Relaxed structures from a DFT study of Cu at the Σ13 (31-40)[0001] symmetric tilt grain boundary in hcp Ru

They can include metastable forms and reference structures, such as a clean host or a free molecule. Learned potentials proposed many of the starting structures, and made any amorphous part.

A periodic cell (CuRu143), relaxed in r2SCAN with the first 24 atoms held:
144
Lattice="8.5247 0 0 4.2623 9.7498 0 0 0 23.9904" pbc="T T T"
Ru 3.197 2.252 0.565
Ru 7.459 2.252 0.565
Ru 5.328 8.077 0.669
Ru 9.591 8.077 0.669
Ru 7.459 9.561 0.87
Ru 11.722 9.561 0.87
Ru 5.328 5.434 0.982
Ru 9.591 5.434 0.982
Ru 3.197 6.902 1.822
Ru 7.459 6.902 1.822
Ru 5.328 2.799 1.96
Ru 9.591 2.799 1.96
Ru 5.328 7.674 22.031
Ru 9.591 7.674 22.031
Ru 3.197 2.027 22.169
Ru 7.459 2.027 22.169
Ru 1.066 0.559 23.008
Ru 5.328 0.559 23.008
Ru 3.197 4.686 23.12
Ru 7.459 4.686 23.12
Ru 5.328 3.202 23.321
Ru 9.591 3.202 23.321
Ru 3.197 7.127 23.426
Ru 7.459 7.127 23.426
Ru 3.197 4.313 2.217
Ru 7.46 4.312 2.219
Ru 1.067 0.193 2.48
Ru 5.328 0.193 2.48
Ru 3.198 1.639 3.04
Ru 7.46 1.639 3.041
Ru 5.328 7.288 3.236
Ru 9.591 7.287 3.235
Ru 7.46 8.794 3.575
Ru 11.722 8.796 3.573
Ru 5.329 4.684 3.744
Ru 9.592 4.684 3.744
Ru 3.198 6.15 4.32
Ru 7.46 6.152 4.321
Ru 1.066 2.051 4.531
Ru 5.329 2.052 4.531
Ru 3.198 3.555 4.861
Ru 7.46 3.556 4.862
Ru 5.332 9.191 5.075
Ru 9.589 9.19 5.075
Ru 3.198 0.926 5.62
Ru 7.46 0.922 5.631
Ru 5.329 6.556 5.818
Ru 9.59 6.556 5.818
Ru 7.461 8.059 6.173
Ru 11.723 8.061 6.169
Ru 5.328 3.952 6.374
Ru 9.594 3.951 6.374
Ru 3.198 5.439 6.932
Ru 7.46 5.429 6.921
Ru 1.07 1.32 7.129
Ru 5.327 1.321 7.129
Ru 3.199 2.824 7.463
Ru 7.461 2.824 7.463
Ru 5.333 8.468 7.664
Ru 9.588 8.468 7.664
Ru 3.199 0.185 8.243
Ru 7.461 0.186 8.208
Ru 5.33 5.824 8.426
Ru 9.591 5.824 8.426
Ru 7.461 7.33 8.768
Ru 11.723 7.343 8.756
Ru 5.33 3.237 8.961
Ru 9.591 3.237 8.96
Ru 3.199 4.675 9.527
Ru 7.461 4.661 9.518
Ru 1.088 0.528 9.765
Ru 5.309 0.529 9.765
Ru 7.462 2.042 10.037
Ru 3.199 2.061 10.031
Ru 5.348 7.738 10.176
Ru 9.576 7.737 10.176
Ru 7.462 9.182 11.008
Ru 5.339 5.045 11.126
Ru 9.583 5.045 11.127
Cu 11.723 9.19 11.065
Ru 3.197 6.539 11.321
Ru 7.46 6.528 11.337
Ru 5.321 2.597 11.426
Ru 9.605 2.597 11.426
Ru 5.333 7.479 12.565
Ru 9.587 7.479 12.565
Ru 3.2 1.66 12.669
Ru 7.462 1.667 12.663
Ru 1.077 0.142 12.872
Ru 5.322 0.143 12.87
Ru 3.197 4.293 12.969
Ru 7.459 4.313 12.993
Ru 5.328 2.842 13.815
Ru 9.593 2.842 13.815
Ru 3.198 6.949 13.94
Ru 7.46 6.943 13.96
Ru 5.328 5.423 14.215
Ru 9.592 5.423 14.215
Ru 7.461 9.549 14.483
Ru 11.723 9.557 14.477
Ru 5.328 8.108 15.039
Ru 9.593 8.108 15.039
Ru 3.198 2.458 15.229
Ru 7.46 2.461 15.228
Ru 1.065 0.953 15.57
Ru 5.33 0.953 15.569
Ru 3.198 5.062 15.741
Ru 7.46 5.06 15.743
Ru 5.328 3.59 16.318
Ru 9.593 3.591 16.318
Ru 7.46 7.692 16.531
Ru 11.723 7.693 16.527
Ru 5.328 6.189 16.858
Ru 9.591 6.189 16.857
Ru 3.197 0.554 17.072
Ru 7.459 0.554 17.072
Ru 5.329 8.821 17.618
Ru 9.591 8.821 17.618
Ru 3.198 3.187 17.815
Ru 7.46 3.187 17.814
Ru 1.067 1.681 18.172
Ru 5.329 1.681 18.172
Ru 3.198 5.798 18.368
Ru 7.46 5.798 18.371
Ru 5.329 4.315 18.914
Ru 9.592 4.315 18.914
Ru 7.46 8.429 19.13
Ru 11.723 8.429 19.129
Ru 5.328 6.926 19.459
Ru 9.591 6.926 19.459
Ru 3.197 1.278 19.67
Ru 7.46 1.278 19.669
Ru 5.329 9.559 20.247
Ru 9.592 9.559 20.247
Ru 3.198 3.919 20.415
Ru 7.46 3.919 20.414
Ru 1.066 2.413 20.755
Ru 5.328 2.413 20.755
Ru 3.197 6.512 20.95
Ru 7.459 6.513 20.95
Ru 5.329 5.067 21.509
Ru 9.591 5.067 21.509
Ru 7.46 9.188 21.775
Ru 11.722 9.188 21.774

A periodic cell (CuRu143), relaxed in r2SCAN with the first 24 atoms held:
144
Lattice="8.5247 0 0 4.2623 9.7498 0 0 0 23.9904" pbc="T T T"
Ru 3.197 2.252 0.565
Ru 7.459 2.252 0.565
Ru 5.328 8.077 0.669
Ru 9.591 8.077 0.669
Ru 7.459 9.561 0.87
Ru 11.722 9.561 0.87
Ru 5.328 5.434 0.982
Ru 9.591 5.434 0.982
Ru 3.197 6.902 1.822
Ru 7.459 6.902 1.822
Ru 5.328 2.799 1.96
Ru 9.591 2.799 1.96
Ru 5.328 7.674 22.031
Ru 9.591 7.674 22.031
Ru 3.197 2.027 22.169
Ru 7.459 2.027 22.169
Ru 1.066 0.559 23.008
Ru 5.328 0.559 23.008
Ru 3.197 4.686 23.12
Ru 7.459 4.686 23.12
Ru 5.328 3.202 23.321
Ru 9.591 3.202 23.321
Ru 3.197 7.127 23.426
Ru 7.459 7.127 23.426
Ru 3.197 4.31 2.224
Ru 7.459 4.31 2.224
Ru 1.066 0.185 2.487
Ru 5.328 0.185 2.487
Ru 3.197 1.628 3.041
Ru 7.461 1.628 3.041
Ru 5.328 7.274 3.241
Ru 9.591 7.273 3.243
Ru 7.46 8.783 3.583
Ru 11.722 8.783 3.584
Ru 5.328 4.67 3.753
Ru 9.591 4.671 3.753
Ru 3.196 6.135 4.327
Ru 7.462 6.134 4.327
Ru 1.066 2.032 4.536
Ru 5.328 2.032 4.535
Ru 3.194 3.537 4.873
Ru 7.464 3.537 4.872
Ru 5.329 9.17 5.082
Ru 9.592 9.17 5.085
Ru 3.195 0.902 5.63
Ru 7.462 0.902 5.629
Ru 5.329 6.53 5.827
Ru 9.591 6.528 5.831
Ru 7.458 8.039 6.185
Ru 11.725 8.039 6.185
Ru 5.329 3.922 6.38
Ru 9.591 3.914 6.407
Ru 3.198 5.398 6.932
Ru 7.459 5.398 6.932
Ru 5.329 1.289 7.141
Ru 1.067 1.288 7.16
Ru 3.198 2.793 7.475
Ru 7.46 2.793 7.475
Ru 5.329 8.447 7.687
Ru 9.591 8.435 7.684
Ru 3.205 0.153 8.249
Ru 7.453 0.153 8.249
Ru 5.329 5.78 8.435
Ru 9.591 5.768 8.445
Ru 3.195 7.291 8.767
Ru 7.463 7.291 8.766
Ru 5.329 3.209 8.955
Ru 9.591 3.191 8.993
Ru 3.182 4.637 9.556
Ru 7.477 4.637 9.556
Ru 1.067 0.472 9.754
Ru 5.329 0.517 9.776
Ru 3.222 2.024 10.052
Ru 7.437 2.024 10.051
Ru 5.33 7.671 10.172
Ru 9.592 7.667 10.175
Ru 7.471 9.152 11.036
Ru 11.711 9.152 11.036
Ru 5.33 5.062 11.186
Ru 9.592 4.987 11.258
Ru 3.182 6.521 11.337
Ru 7.476 6.521 11.337
Cu 1.067 2.407 11.37
Ru 5.33 2.611 11.41
Ru 3.219 1.7 12.636
Ru 7.441 1.701 12.637
Ru 5.329 7.51 12.551
Ru 9.593 7.531 12.556
Ru 1.067 0.21 12.861
Ru 5.33 0.231 12.868
Ru 3.214 4.366 12.992
Ru 7.445 4.367 12.991
Ru 9.592 2.916 13.724
Ru 5.329 2.882 13.806
Ru 3.199 6.985 13.954
Ru 7.46 6.984 13.954
Ru 5.329 5.468 14.215
Ru 9.591 5.466 14.19
Ru 7.459 9.584 14.473
Ru 11.723 9.584 14.473
Ru 5.329 8.143 15.03
Ru 9.591 8.137 15.039
Ru 3.196 2.488 15.201
Ru 7.462 2.488 15.201
Ru 1.066 0.994 15.525
Ru 5.328 0.988 15.561
Ru 3.196 5.088 15.729
Ru 7.461 5.088 15.73
Ru 5.329 3.613 16.306
Ru 9.591 3.604 16.268
Ru 7.46 7.721 16.519
Ru 11.723 7.721 16.519
Ru 5.328 6.215 16.853
Ru 9.591 6.215 16.856
Ru 3.192 0.584 17.056
Ru 7.465 0.584 17.056
Ru 5.329 8.845 17.609
Ru 9.591 8.844 17.611
Ru 3.193 3.209 17.796
Ru 7.465 3.209 17.796
Ru 1.066 1.705 18.158
Ru 5.328 1.703 18.163
Ru 3.198 5.817 18.364
Ru 7.46 5.817 18.364
Ru 5.329 4.33 18.907
Ru 9.592 4.331 18.902
Ru 7.46 8.445 19.125
Ru 11.723 8.445 19.125
Ru 5.329 6.946 19.455
Ru 9.591 6.943 19.453
Ru 3.197 1.294 19.659
Ru 7.46 1.294 19.659
Ru 5.329 9.57 20.243
Ru 9.591 9.57 20.246
Ru 3.197 3.927 20.406
Ru 7.46 3.927 20.406
Ru 1.066 2.424 20.746
Ru 5.328 2.424 20.749
Ru 3.197 6.522 20.944
Ru 7.46 6.523 20.944
Ru 5.328 5.071 21.505
Ru 9.591 5.07 21.504
Ru 7.459 9.191 21.772
Ru 11.722 9.191 21.772

A periodic cell (CuRu143), relaxed in r2SCAN with the first 24 atoms held:
144
Lattice="8.5247 0 0 4.2623 9.7498 0 0 0 23.9904" pbc="T T T"
Ru 3.197 2.252 0.565
Ru 7.459 2.252 0.565
Ru 5.328 8.077 0.669
Ru 9.591 8.077 0.669
Ru 7.459 9.561 0.87
Ru 11.722 9.561 0.87
Ru 5.328 5.434 0.982
Ru 9.591 5.434 0.982
Ru 3.197 6.902 1.822
Ru 7.459 6.902 1.822
Ru 5.328 2.799 1.96
Ru 9.591 2.799 1.96
Ru 5.328 7.674 22.031
Ru 9.591 7.674 22.031
Ru 3.197 2.027 22.169
Ru 7.459 2.027 22.169
Ru 1.066 0.559 23.008
Ru 5.328 0.559 23.008
Ru 3.197 4.686 23.12
Ru 7.459 4.686 23.12
Ru 5.328 3.202 23.321
Ru 9.591 3.202 23.321
Ru 3.197 7.127 23.426
Ru 7.459 7.127 23.426
Ru 3.198 4.312 2.216
Ru 7.459 4.312 2.216
Ru 1.066 0.189 2.483
Ru 5.328 0.188 2.484
Ru 3.198 1.633 3.04
Ru 7.46 1.633 3.04
Ru 5.328 7.28 3.238
Ru 9.591 7.281 3.238
Ru 7.461 8.789 3.578
Ru 11.722 8.789 3.578
Ru 5.329 4.68 3.746
Ru 9.591 4.679 3.741
Ru 3.196 6.147 4.33
Ru 7.461 6.147 4.33
Ru 1.067 2.045 4.53
Ru 5.329 2.046 4.532
Ru 3.198 3.548 4.861
Ru 7.46 3.548 4.86
Ru 5.329 9.184 5.074
Ru 9.592 9.182 5.078
Ru 3.197 0.917 5.624
Ru 7.46 0.917 5.624
Ru 5.329 6.548 5.828
Ru 9.591 6.546 5.839
Ru 7.457 8.055 6.18
Ru 11.727 8.055 6.18
Ru 5.33 3.94 6.375
Ru 9.592 3.943 6.372
Ru 3.201 5.417 6.924
Ru 7.457 5.417 6.924
Ru 1.067 1.316 7.136
Ru 5.329 1.307 7.139
Ru 3.2 2.813 7.463
Ru 7.459 2.812 7.463
Ru 5.329 8.461 7.681
Ru 9.592 8.459 7.674
Ru 3.2 0.172 8.247
Ru 7.459 0.172 8.247
Ru 5.329 5.801 8.433
Ru 9.592 5.812 8.412
Ru 3.201 7.318 8.762
Ru 7.458 7.318 8.761
Ru 9.592 3.22 8.937
Ru 5.329 3.222 8.96
Ru 3.201 4.663 9.591
Ru 7.458 4.663 9.59
Ru 5.33 0.534 9.775
Ru 1.068 0.555 9.779
Ru 3.204 2.051 10.024
Ru 7.456 2.052 10.024
Ru 5.331 7.714 10.169
Ru 9.593 7.702 10.174
Ru 7.461 9.206 11.014
Ru 11.725 9.207 11.013
Ru 5.33 5.092 11.189
Cu 9.592 5.144 11.197
Ru 3.233 6.572 11.341
Ru 7.426 6.572 11.341
Ru 5.331 2.615 11.421
Ru 9.593 2.651 11.399
Ru 9.592 7.524 12.543
Ru 5.329 7.54 12.568
Ru 3.201 1.7 12.661
Ru 7.46 1.7 12.661
Ru 1.068 0.253 12.827
Ru 5.33 0.209 12.862
Ru 3.208 4.327 12.92
Ru 7.45 4.328 12.92
Ru 5.329 2.874 13.808
Ru 9.592 2.885 13.795
Ru 3.201 6.963 13.954
Ru 7.46 6.963 13.954
Ru 5.33 5.451 14.206
Ru 9.592 5.464 14.232
Ru 7.46 9.574 14.464
Ru 11.724 9.574 14.463
Ru 5.33 8.129 15.037
Ru 9.592 8.131 15.036
Ru 3.197 2.479 15.227
Ru 7.462 2.479 15.226
Ru 1.067 0.979 15.558
Ru 5.329 0.975 15.563
Ru 3.201 5.079 15.742
Ru 7.458 5.079 15.742
Ru 5.33 3.609 16.315
Ru 9.592 3.611 16.312
Ru 7.458 7.714 16.526
Ru 11.725 7.714 16.526
Ru 9.591 6.21 16.845
Ru 5.329 6.212 16.853
Ru 3.197 0.573 17.063
Ru 7.461 0.573 17.063
Ru 5.329 8.839 17.619
Ru 9.592 8.837 17.615
Ru 3.198 3.201 17.812
Ru 7.461 3.201 17.812
Ru 1.067 1.696 18.166
Ru 5.329 1.696 18.168
Ru 3.198 5.811 18.361
Ru 7.461 5.811 18.361
Ru 5.33 4.326 18.914
Ru 9.592 4.325 18.912
Ru 7.461 8.439 19.128
Ru 11.722 8.439 19.128
Ru 5.329 6.937 19.457
Ru 9.591 6.937 19.457
Ru 3.197 1.287 19.665
Ru 7.461 1.287 19.665
Ru 5.329 9.566 20.247
Ru 9.591 9.565 20.245
Ru 3.198 3.925 20.414
Ru 7.461 3.925 20.414
Ru 1.066 2.42 20.753
Ru 5.329 2.42 20.752
Ru 3.197 6.519 20.947
Ru 7.46 6.519 20.947
Ru 5.329 5.071 21.508
Ru 9.591 5.071 21.508
Ru 7.46 9.19 21.774
Ru 11.722 9.19 21.774

A periodic cell (CuRu143), relaxed in r2SCAN with the first 24 atoms held:
144
Lattice="8.5247 0 0 4.2623 9.7498 0 0 0 23.9904" pbc="T T T"
Ru 3.197 2.252 0.565
Ru 7.459 2.252 0.565
Ru 5.328 8.077 0.669
Ru 9.591 8.077 0.669
Ru 7.459 9.561 0.87
Ru 11.722 9.561 0.87
Ru 5.328 5.434 0.982
Ru 9.591 5.434 0.982
Ru 3.197 6.902 1.822
Ru 7.459 6.902 1.822
Ru 5.328 2.799 1.96
Ru 9.591 2.799 1.96
Ru 5.328 7.674 22.031
Ru 9.591 7.674 22.031
Ru 3.197 2.027 22.169
Ru 7.459 2.027 22.169
Ru 1.066 0.559 23.008
Ru 5.328 0.559 23.008
Ru 3.197 4.686 23.12
Ru 7.459 4.686 23.12
Ru 5.328 3.202 23.321
Ru 9.591 3.202 23.321
Ru 3.197 7.127 23.426
Ru 7.459 7.127 23.426
Ru 3.197 4.313 2.216
Ru 7.459 4.313 2.215
Ru 1.066 0.188 2.482
Ru 5.328 0.188 2.482
Ru 3.198 1.628 3.04
Ru 7.46 1.631 3.039
Ru 5.328 7.278 3.237
Ru 9.592 7.279 3.237
Ru 7.46 8.79 3.575
Ru 11.722 8.791 3.576
Ru 5.332 4.676 3.746
Ru 9.588 4.676 3.746
Ru 3.197 6.14 4.336
Ru 7.46 6.144 4.323
Ru 1.065 2.042 4.532
Ru 5.331 2.042 4.531
Ru 3.198 3.542 4.857
Ru 7.46 3.543 4.866
Ru 5.331 9.186 5.078
Ru 9.591 9.186 5.078
Ru 3.198 0.925 5.635
Ru 7.46 0.913 5.625
Ru 5.332 6.55 5.815
Ru 9.588 6.551 5.815
Ru 7.461 8.055 6.178
Ru 11.724 8.053 6.177
Ru 5.33 3.937 6.371
Ru 9.592 3.938 6.37
Ru 3.198 5.424 6.882
Ru 7.46 5.421 6.913
Ru 1.067 1.301 7.137
Ru 5.33 1.3 7.137
Ru 3.199 2.818 7.471
Ru 7.461 2.807 7.47
Ru 5.33 8.449 7.678
Ru 9.591 8.449 7.678
Ru 3.198 0.162 8.258
Ru 7.461 0.151 8.257
Ru 5.347 5.784 8.423
Ru 9.575 5.785 8.423
Ru 3.2 7.294 8.754
Ru 7.461 7.309 8.761
Ru 5.352 3.221 8.952
Ru 9.569 3.22 8.953
Cu 3.199 4.642 9.508
Ru 7.462 4.658 9.525
Ru 1.06 0.528 9.781
Ru 5.338 0.529 9.781
Ru 3.199 2.036 10.015
Ru 7.461 2.051 10.045
Ru 5.33 7.684 10.165
Ru 9.594 7.684 10.165
Ru 7.462 9.179 11.003
Ru 11.723 9.154 11.035
Ru 5.357 5.054 11.159
Ru 9.565 5.053 11.158
Ru 3.197 6.485 11.321
Ru 7.461 6.525 11.339
Ru 5.299 2.605 11.414
Ru 9.624 2.605 11.414
Ru 5.331 7.516 12.555
Ru 9.59 7.516 12.555
Ru 3.199 1.68 12.667
Ru 7.46 1.696 12.652
Ru 1.065 0.209 12.861
Ru 5.332 0.209 12.862
Ru 3.197 4.327 12.997
Ru 7.46 4.348 13.012
Ru 5.333 2.864 13.809
Ru 9.588 2.864 13.809
Ru 3.199 6.973 13.935
Ru 7.461 6.98 13.956
Ru 5.332 5.459 14.216
Ru 9.588 5.459 14.215
Ru 7.46 9.574 14.48
Ru 11.723 9.578 14.47
Ru 5.328 8.125 15.038
Ru 9.594 8.126 15.037
Ru 3.198 2.471 15.231
Ru 7.46 2.476 15.227
Ru 1.065 0.973 15.569
Ru 5.33 0.973 15.569
Ru 3.197 5.08 15.733
Ru 7.46 5.082 15.74
Ru 5.329 3.607 16.315
Ru 9.591 3.607 16.315
Ru 7.46 7.709 16.529
Ru 11.723 7.708 16.523
Ru 5.327 6.208 16.855
Ru 9.592 6.208 16.855
Ru 3.197 0.569 17.071
Ru 7.46 0.569 17.07
Ru 5.328 8.834 17.617
Ru 9.592 8.834 17.617
Ru 3.198 3.201 17.812
Ru 7.46 3.201 17.812
Ru 1.066 1.695 18.171
Ru 5.329 1.695 18.171
Ru 3.198 5.811 18.366
Ru 7.46 5.811 18.368
Ru 5.329 4.326 18.914
Ru 9.592 4.325 18.914
Ru 7.46 8.439 19.13
Ru 11.723 8.438 19.129
Ru 5.328 6.937 19.46
Ru 9.591 6.937 19.46
Ru 3.197 1.288 19.667
Ru 7.46 1.288 19.666
Ru 5.329 9.567 20.248
Ru 9.591 9.567 20.248
Ru 3.198 3.925 20.414
Ru 7.46 3.925 20.414
Ru 1.066 2.421 20.753
Ru 5.329 2.421 20.753
Ru 3.197 6.519 20.949
Ru 7.46 6.518 20.949
Ru 5.328 5.071 21.509
Ru 9.591 5.071 21.509
Ru 7.46 9.19 21.776
Ru 11.722 9.19 21.775

A periodic cell (CuRu143), relaxed in r2SCAN with the first 24 atoms held:
144
Lattice="8.5247 0 0 4.2623 9.7498 0 0 0 23.9904" pbc="T T T"
Ru 3.197 2.252 0.565
Ru 7.459 2.252 0.565
Ru 5.328 8.077 0.669
Ru 9.591 8.077 0.669
Ru 7.459 9.561 0.87
Ru 11.722 9.561 0.87
Ru 5.328 5.434 0.982
Ru 9.591 5.434 0.982
Ru 3.197 6.902 1.822
Ru 7.459 6.902 1.822
Ru 5.328 2.799 1.96
Ru 9.591 2.799 1.96
Ru 5.328 7.674 22.031
Ru 9.591 7.674 22.031
Ru 3.197 2.027 22.169
Ru 7.459 2.027 22.169
Ru 1.066 0.559 23.008
Ru 5.328 0.559 23.008
Ru 3.197 4.686 23.12
Ru 7.459 4.686 23.12
Ru 5.328 3.202 23.321
Ru 9.591 3.202 23.321
Ru 3.197 7.127 23.426
Ru 7.459 7.127 23.426
Ru 3.198 4.312 2.218
Ru 7.459 4.312 2.218
Ru 1.066 0.19 2.487
Ru 5.328 0.191 2.486
Ru 3.199 1.636 3.045
Ru 7.458 1.636 3.045
Ru 5.328 7.285 3.238
Ru 9.591 7.284 3.237
Ru 7.462 8.791 3.584
Ru 11.721 8.791 3.584
Ru 5.329 4.678 3.747
Ru 9.591 4.681 3.743
Ru 3.197 6.148 4.323
Ru 7.46 6.148 4.323
Ru 1.066 2.046 4.536
Ru 5.329 2.045 4.535
Ru 3.195 3.55 4.869
Ru 7.463 3.55 4.869
Ru 5.329 9.189 5.082
Ru 9.592 9.18 5.094
Ru 3.197 0.916 5.628
Ru 7.46 0.917 5.628
Ru 5.329 6.553 5.824
Ru 9.591 6.558 5.826
Ru 7.46 8.06 6.182
Ru 11.724 8.06 6.183
Ru 5.329 3.945 6.384
Ru 9.592 3.964 6.398
Ru 3.2 5.429 6.918
Ru 7.457 5.429 6.918
Ru 1.067 1.298 7.142
Ru 5.329 1.297 7.145
Ru 3.199 2.806 7.467
Ru 7.46 2.806 7.467
Ru 5.33 8.461 7.684
Ru 9.591 8.454 7.681
Ru 3.202 0.174 8.281
Ru 7.457 0.174 8.282
Ru 5.329 5.811 8.408
Ru 9.593 5.785 8.402
Ru 3.213 7.312 8.78
Ru 7.447 7.311 8.78
Ru 5.329 3.199 8.959
Ru 9.592 3.208 8.952
Ru 3.211 4.67 9.505
Ru 7.449 4.671 9.505
Ru 1.068 0.581 9.813
Ru 5.33 0.56 9.813
Ru 3.198 2.075 10.047
Ru 7.463 2.075 10.047
Cu 9.592 7.758 10.121
Ru 5.33 7.715 10.174
Ru 9.593 5.129 11.075
Ru 7.424 9.204 11.056
Ru 11.757 9.205 11.053
Ru 5.331 5.098 11.165
Ru 3.219 6.55 11.296
Ru 7.441 6.55 11.296
Ru 5.33 2.637 11.438
Ru 9.593 2.682 11.438
Ru 9.593 7.505 12.507
Ru 5.331 7.523 12.556
Ru 3.197 1.701 12.666
Ru 7.463 1.702 12.666
Ru 1.067 0.238 12.837
Ru 5.331 0.195 12.848
Ru 3.199 4.329 12.967
Ru 7.46 4.329 12.969
Ru 5.329 2.866 13.818
Ru 9.592 2.869 13.825
Ru 3.203 6.967 13.931
Ru 7.457 6.966 13.932
Ru 5.329 5.459 14.2
Ru 9.592 5.469 14.186
Ru 7.454 9.569 14.452
Ru 11.73 9.569 14.453
Ru 5.33 8.118 15.028
Ru 9.592 8.11 14.993
Ru 3.199 2.471 15.232
Ru 7.46 2.472 15.231
Ru 1.067 0.965 15.565
Ru 5.329 0.96 15.56
Ru 3.196 5.079 15.725
Ru 7.462 5.078 15.725
Ru 5.329 3.608 16.313
Ru 9.592 3.607 16.315
Ru 7.464 7.708 16.512
Ru 11.72 7.707 16.512
Ru 5.329 6.207 16.848
Ru 9.591 6.208 16.845
Ru 3.199 0.566 17.063
Ru 7.458 0.566 17.063
Ru 5.329 8.833 17.61
Ru 9.591 8.833 17.607
Ru 3.199 3.199 17.811
Ru 7.46 3.199 17.811
Ru 1.067 1.693 18.166
Ru 5.329 1.692 18.165
Ru 3.198 5.81 18.359
Ru 7.461 5.809 18.359
Ru 5.329 4.324 18.912
Ru 9.592 4.324 18.91
Ru 7.461 8.435 19.121
Ru 11.722 8.435 19.121
Ru 5.329 6.935 19.453
Ru 9.591 6.935 19.451
Ru 3.197 1.285 19.663
Ru 7.46 1.285 19.663
Ru 5.329 9.562 20.243
Ru 9.591 9.563 20.243
Ru 3.197 3.924 20.412
Ru 7.461 3.924 20.412
Ru 1.066 2.418 20.752
Ru 5.329 2.418 20.751
Ru 3.197 6.519 20.945
Ru 7.46 6.519 20.945
Ru 5.329 5.071 21.507
Ru 9.591 5.071 21.507
Ru 7.46 9.189 21.773
Ru 11.722 9.189 21.773

A periodic cell (CuRu143), relaxed in r2SCAN with the first 24 atoms held:
144
Lattice="8.5247 0 0 4.2623 9.7498 0 0 0 23.9904" pbc="T T T"
Ru 3.197 2.252 0.565
Ru 7.459 2.252 0.565
Ru 5.328 8.077 0.669
Ru 9.591 8.077 0.669
Ru 7.459 9.561 0.87
Ru 11.722 9.561 0.87
Ru 5.328 5.434 0.982
Ru 9.591 5.434 0.982
Ru 3.197 6.902 1.822
Ru 7.459 6.902 1.822
Ru 5.328 2.799 1.96
Ru 9.591 2.799 1.96
Ru 5.328 7.674 22.031
Ru 9.591 7.674 22.031
Ru 3.197 2.027 22.169
Ru 7.459 2.027 22.169
Ru 1.066 0.559 23.008
Ru 5.328 0.559 23.008
Ru 3.197 4.686 23.12
Ru 7.459 4.686 23.12
Ru 5.328 3.202 23.321
Ru 9.591 3.202 23.321
Ru 3.197 7.127 23.426
Ru 7.459 7.127 23.426
Ru 3.197 4.311 2.217
Ru 7.459 4.311 2.217
Ru 1.064 0.189 2.484
Ru 5.331 0.189 2.483
Ru 3.197 1.638 3.041
Ru 7.46 1.635 3.042
Ru 5.33 7.285 3.236
Ru 9.59 7.285 3.236
Ru 7.46 8.794 3.576
Ru 11.723 8.789 3.599
Ru 5.329 4.685 3.746
Ru 9.591 4.685 3.745
Ru 3.198 6.155 4.327
Ru 7.46 6.153 4.325
Ru 1.066 2.054 4.532
Ru 5.329 2.054 4.532
Ru 3.197 3.57 4.882
Ru 7.46 3.558 4.864
Ru 5.331 9.191 5.076
Ru 9.589 9.192 5.075
Ru 3.197 0.923 5.621
Ru 7.46 0.914 5.626
Ru 5.328 6.556 5.825
Ru 9.591 6.557 5.824
Ru 7.461 8.066 6.171
Ru 11.723 8.063 6.176
Ru 5.334 3.939 6.378
Ru 9.586 3.94 6.377
Ru 3.198 5.414 6.914
Ru 7.46 5.423 6.916
Ru 1.066 1.313 7.132
Ru 5.33 1.314 7.132
Ru 3.198 2.811 7.466
Ru 7.46 2.795 7.471
Ru 5.349 8.465 7.679
Ru 9.572 8.465 7.679
Ru 3.198 0.197 8.24
Ru 7.461 0.195 8.268
Ru 5.345 5.831 8.422
Ru 9.576 5.831 8.422
Cu 11.724 7.337 8.737
Ru 7.461 7.334 8.751
Ru 5.328 3.233 8.957
Ru 9.591 3.233 8.957
Ru 3.199 4.683 9.524
Ru 7.46 4.683 9.501
Ru 1.078 0.566 9.784
Ru 5.321 0.567 9.784
Ru 3.199 2.087 10.033
Ru 7.461 2.077 10.049
Ru 5.334 7.723 10.152
Ru 9.591 7.724 10.151
Ru 7.462 9.181 11.005
Ru 11.723 9.19 11.022
Ru 5.349 5.071 11.13
Ru 9.574 5.07 11.129
Ru 3.198 6.555 11.296
Ru 7.461 6.56 11.313
Ru 5.324 2.625 11.432
Ru 9.6 2.625 11.432
Ru 5.312 7.502 12.544
Ru 9.609 7.502 12.544
Ru 3.199 1.673 12.664
Ru 7.461 1.664 12.657
Ru 1.073 0.189 12.868
Ru 5.325 0.188 12.869
Ru 3.198 4.311 12.963
Ru 7.46 4.316 12.974
Ru 5.331 2.843 13.818
Ru 9.591 2.843 13.817
Ru 3.199 6.947 13.942
Ru 7.461 6.956 13.939
Ru 5.33 5.438 14.196
Ru 9.591 5.438 14.196
Ru 7.461 9.556 14.475
Ru 11.723 9.553 14.476
Ru 5.33 8.106 15.028
Ru 9.592 8.106 15.028
Ru 3.198 2.459 15.23
Ru 7.461 2.458 15.229
Ru 1.067 0.952 15.571
Ru 5.329 0.952 15.571
Ru 3.198 5.064 15.729
Ru 7.46 5.067 15.727
Ru 5.329 3.596 16.313
Ru 9.592 3.595 16.313
Ru 7.461 7.695 16.52
Ru 11.723 7.694 16.518
Ru 5.329 6.193 16.851
Ru 9.591 6.192 16.851
Ru 3.197 0.556 17.069
Ru 7.46 0.556 17.069
Ru 5.329 8.822 17.613
Ru 9.592 8.823 17.613
Ru 3.198 3.191 17.811
Ru 7.46 3.191 17.809
Ru 1.066 1.684 18.169
Ru 5.329 1.684 18.169
Ru 3.198 5.8 18.364
Ru 7.46 5.8 18.364
Ru 5.33 4.317 18.912
Ru 9.592 4.317 18.912
Ru 7.461 8.43 19.126
Ru 11.723 8.43 19.127
Ru 5.329 6.928 19.455
Ru 9.591 6.927 19.456
Ru 3.198 1.28 19.667
Ru 7.46 1.28 19.667
Ru 5.329 9.56 20.245
Ru 9.591 9.56 20.245
Ru 3.198 3.92 20.413
Ru 7.46 3.92 20.413
Ru 1.067 2.415 20.753
Ru 5.328 2.414 20.753
Ru 3.197 6.514 20.947
Ru 7.46 6.514 20.948
Ru 5.328 5.068 21.508
Ru 9.591 5.068 21.508
Ru 7.46 9.189 21.774
Ru 11.722 9.189 21.773
